Relaxed structures: P63/mmc BN(0001) on P2/c LuTaO4(010)

10 cells of BN(0001) on 2 of LuTaO4(010), with [1-210] along [100]; the film is strained by +0.5% and −4.9% in the plane and −1.2% along its normal. The learned potential PET-MAD placed the film on the substrate, for up to three pairs of terminations. DFT then relaxed up to 6 Å on each side of the interface, with the rest of the substrate held and the rest of the film rigid, and the same atoms of each slab alone.

The interface (60 B, 16 Lu, 60 N, 64 O and 16 Ta atoms), relaxed in r2SCAN+rVV10:
216
Lattice="5.0207 0 0 1.0563 10.3223 0 0 0 53.76" pbc="T T F"
O 3.636 0.193 6.649
O 1.648 2.394 6.649
O 4.164 5.354 6.649
O 2.176 7.555 6.649
Lu 5.413 3.873 7.61
Lu 5.941 9.034 7.61
Ta 2.639 1.291 7.735
Ta 3.167 6.453 7.735
O 1.308 0.048 8.498
O 3.975 2.532 8.499
O 1.836 5.209 8.498
O 4.503 7.693 8.499
O 1.596 2.609 9.312
O 4.214 5.131 9.314
O 2.125 7.77 9.312
O 4.742 10.292 9.314
Ta 2.906 3.87 10.003
Ta 3.434 9.031 10.003
Lu 0.132 1.291 10.363
Lu 5.681 6.453 10.363
O 4.074 3.035 11.185
O 1.737 4.706 11.183
O 4.602 8.196 11.185
O 2.266 9.867 11.183
O 3.833 0.47 12.071
O 1.452 2.11 12.071
O 4.361 5.632 12.071
O 1.98 7.271 12.071
Lu 0.396 3.871 12.882
Lu 0.924 9.032 12.882
Ta 2.642 1.29 13.261
Ta 3.171 6.451 13.261
O 1.331 -0.001 13.972
O 3.954 2.581 13.972
O 1.859 5.16 13.972
O 4.482 7.742 13.972
O 3.689 0.001 14.688
O 1.595 2.58 14.688
O 4.218 5.162 14.688
O 2.123 7.741 14.688
Ta 2.906 3.871 15.399
Ta 3.435 9.032 15.399
Lu 0.132 1.29 15.777
Lu 0.66 6.451 15.777
O 4.097 3.051 16.588
O 1.716 4.691 16.588
O 4.625 8.212 16.588
O 2.244 9.852 16.588
O 3.833 0.47 17.444
O 1.452 2.11 17.444
O 4.361 5.632 17.444
O 1.98 7.271 17.444
Lu 0.396 3.871 18.255
Lu 0.924 9.032 18.255
Ta 2.642 1.29 18.634
Ta 3.171 6.451 18.634
O 1.331 -0.001 19.345
O 3.954 2.581 19.345
O 1.859 5.16 19.345
O 4.482 7.742 19.345
O 3.689 0.001 20.061
O 1.595 2.58 20.061
O 4.218 5.162 20.061
O 2.123 7.741 20.061
Ta 2.906 3.871 20.772
Ta 3.435 9.032 20.772
Lu 0.132 1.29 21.151
Lu 0.66 6.451 21.151
O 4.097 3.051 21.962
O 1.716 4.691 21.962
O 4.625 8.212 21.962
O 2.244 9.852 21.962
O 3.83 0.456 22.839
O 1.463 2.127 22.841
O 4.356 5.615 22.818
O 1.99 7.287 22.818
Lu 5.411 3.868 23.644
Lu 0.94 9.038 23.644
Ta 2.649 1.293 24.011
Ta 3.174 6.453 23.986
O 1.349 0.014 24.687
O 3.954 2.569 24.693
O 1.86 5.178 24.677
O 4.496 7.723 24.675
O 1.57 2.611 25.531
O 4.249 5.137 25.474
O 2.107 7.767 25.47
O 4.793 10.293 25.527
Ta 2.904 3.895 26.238
Ta 3.458 9.008 26.23
Lu 0.146 1.292 26.438
Lu 0.668 6.453 26.352
O 3.95 2.841 27.31
O 1.921 5.01 27.329
O 4.436 7.897 27.329
O 2.41 10.062 27.297
N 0.604 1.403 29.613
N 3.116 1.393 29.703
B 1.856 2.087 29.828
B 4.36 2.095 29.822
B 1.703 10.31 29.892
B 4.207 10.313 29.934
N 2.961 9.643 30.134
N 5.475 9.632 30.075
N 1.824 3.446 30.241
N 4.335 3.446 30.257
B 0.562 4.111 30.472
B 3.072 4.11 30.479
B 2.995 8.281 30.54
B 5.504 8.277 30.52
N 1.746 7.601 30.713
N 4.258 7.608 30.749
N 3.041 5.481 30.868
N 5.551 5.483 30.854
B 1.779 6.185 30.854
B 4.288 6.189 30.868
N 0.693 0.751 33.191
N 3.204 0.751 33.196
B 1.956 0.057 33.296
B 4.466 0.057 33.298
B 0.661 2.147 33.471
B 3.171 2.146 33.472
N 3.044 8.995 33.617
N 5.554 8.995 33.615
N 1.909 2.819 33.662
N 4.419 2.818 33.664
B 1.796 8.329 33.83
B 4.307 8.329 33.829
B 1.877 4.174 34.086
B 4.387 4.174 34.087
N 1.829 6.963 34.217
N 4.339 6.964 34.219
N 0.614 4.846 34.272
N 3.124 4.846 34.274
B 3.092 6.266 34.282
B 5.602 6.266 34.282
N 1.928 0.189 37.318
N 4.438 0.189 37.318
B 0.665 0.858 37.318
B 3.176 0.858 37.318
N 0.633 2.253 37.318
N 3.143 2.253 37.318
B 1.881 2.923 37.318
B 4.391 2.923 37.318
N 1.848 4.318 37.318
N 4.359 4.318 37.318
B 0.586 4.987 37.318
B 3.096 4.987 37.318
N 3.064 6.382 37.318
N 5.574 6.382 37.318
B 1.801 7.052 37.318
B 4.311 7.052 37.318
N 1.769 8.447 37.318
N 4.279 8.447 37.318
B 3.017 9.116 37.318
B 5.527 9.116 37.318
B 1.924 0.186 40.517
B 4.435 0.186 40.517
N 0.662 0.855 40.516
N 3.173 0.855 40.516
B 0.629 2.25 40.517
B 3.14 2.25 40.517
N 1.878 2.919 40.516
N 4.388 2.919 40.516
B 1.845 4.314 40.517
B 4.355 4.314 40.517
N 0.583 4.984 40.516
N 3.093 4.984 40.516
B 3.06 6.379 40.517
B 5.571 6.379 40.517
N 1.798 7.048 40.516
N 4.308 7.048 40.516
B 1.765 8.443 40.517
B 4.276 8.443 40.517
N 3.014 9.113 40.516
N 5.524 9.113 40.516
N 1.93 0.218 43.794
N 4.44 0.218 43.794
B 0.667 0.888 43.793
B 3.177 0.888 43.793
N 0.634 2.283 43.794
N 3.145 2.283 43.794
B 1.882 2.952 43.793
B 4.393 2.952 43.793
N 1.85 4.347 43.794
N 4.36 4.347 43.794
B 0.587 5.017 43.793
B 3.098 5.017 43.793
N 3.065 6.412 43.794
N 5.576 6.412 43.794
B 1.803 7.081 43.793
B 4.313 7.081 43.793
N 1.77 8.476 43.794
N 4.281 8.476 43.794
B 3.018 9.146 43.793
B 5.528 9.146 43.793
B 1.944 0.163 47.099
B 4.454 0.163 47.099
N 0.681 0.832 47.096
N 3.191 0.832 47.096
B 0.649 2.227 47.099
B 3.159 2.227 47.099
N 1.897 2.897 47.096
N 4.407 2.897 47.096
B 1.864 4.291 47.099
B 4.374 4.291 47.099
N 0.602 4.961 47.096
N 3.112 4.961 47.096
B 3.079 6.356 47.099
B 5.59 6.356 47.099
N 1.817 7.026 47.096
N 4.327 7.026 47.096
B 1.784 8.42 47.099
B 4.295 8.42 47.099
N 3.032 9.09 47.096
N 5.543 9.09 47.096

The strained slab of P63/mmc BN(0001) alone (60 B and 60 N atoms), relaxed in r2SCAN+rVV10:
120
Lattice="5.0207 0 0 1.0563 10.3223 0 0 0 30.72" pbc="T T F"
N 0.603 1.365 6.637
N 3.113 1.365 6.637
B 1.85 2.05 6.8
B 4.361 2.05 6.8
B 1.692 10.269 6.78
B 4.202 10.269 6.78
N 2.954 9.577 6.915
N 5.465 9.577 6.915
N 1.818 3.415 7.208
N 4.328 3.416 7.208
B 0.555 4.077 7.449
B 3.066 4.077 7.449
B 2.986 8.233 7.386
B 5.497 8.233 7.386
N 1.739 7.567 7.616
N 4.249 7.567 7.616
N 3.034 5.45 7.836
N 5.544 5.45 7.836
B 1.771 6.156 7.812
B 4.281 6.156 7.812
N 0.679 0.725 10.145
N 3.189 0.725 10.145
B 1.942 0.03 10.243
B 4.452 0.03 10.243
B 0.647 2.12 10.419
B 3.157 2.121 10.419
N 3.03 8.965 10.547
N 5.54 8.965 10.547
N 1.895 2.793 10.611
N 4.405 2.793 10.611
B 1.782 8.299 10.764
B 4.293 8.299 10.764
B 1.863 4.147 11.038
B 4.373 4.147 11.038
N 0.6 4.819 11.228
N 3.111 4.819 11.228
B 3.078 6.239 11.229
B 5.588 6.239 11.229
N 1.815 6.936 11.16
N 4.325 6.936 11.16
N 1.929 0.074 14.289
N 4.439 0.074 14.289
B 0.666 0.744 14.288
B 3.177 0.744 14.288
N 0.634 2.138 14.289
N 3.144 2.138 14.289
B 1.882 2.808 14.288
B 4.392 2.808 14.288
N 1.849 4.203 14.289
N 4.36 4.203 14.289
B 0.587 4.872 14.288
B 3.097 4.872 14.288
N 3.065 6.267 14.289
N 5.575 6.267 14.289
B 1.802 6.937 14.288
B 4.313 6.937 14.288
N 1.77 8.332 14.289
N 4.28 8.332 14.289
B 3.018 9.001 14.288
B 5.528 9.001 14.288
B 1.926 0.071 17.487
B 4.436 0.071 17.487
N 0.663 0.74 17.486
N 3.174 0.74 17.486
B 0.631 2.135 17.487
B 3.141 2.135 17.487
N 1.879 2.804 17.486
N 4.389 2.804 17.486
B 1.846 4.2 17.487
B 4.356 4.2 17.487
N 0.584 4.869 17.486
N 3.094 4.869 17.486
B 3.061 6.264 17.487
B 5.572 6.264 17.487
N 1.799 6.933 17.486
N 4.31 6.933 17.486
B 1.767 8.329 17.487
B 4.277 8.329 17.487
N 3.015 8.998 17.486
N 5.525 8.998 17.486
N 1.931 0.103 20.765
N 4.441 0.103 20.765
B 0.668 0.773 20.764
B 3.178 0.773 20.764
N 0.636 2.168 20.765
N 3.146 2.168 20.765
B 1.883 2.837 20.764
B 4.394 2.837 20.764
N 1.851 4.232 20.765
N 4.362 4.232 20.765
B 0.588 4.902 20.764
B 3.099 4.902 20.764
N 3.067 6.297 20.765
N 5.577 6.297 20.765
B 1.804 6.966 20.764
B 4.314 6.966 20.764
N 1.772 8.361 20.765
N 4.282 8.361 20.765
B 3.019 9.031 20.764
B 5.53 9.031 20.764
B 1.945 0.048 24.07
B 4.455 0.048 24.07
N 0.682 0.717 24.066
N 3.193 0.717 24.066
B 0.65 2.112 24.07
B 3.16 2.112 24.07
N 1.898 2.782 24.066
N 4.408 2.782 24.066
B 1.865 4.177 24.07
B 4.376 4.177 24.07
N 0.603 4.846 24.066
N 3.113 4.846 24.066
B 3.081 6.241 24.07
B 5.591 6.241 24.07
N 1.818 6.911 24.066
N 4.329 6.911 24.066
B 1.786 8.306 24.07
B 4.296 8.306 24.07
N 3.034 8.975 24.066
N 5.544 8.975 24.066
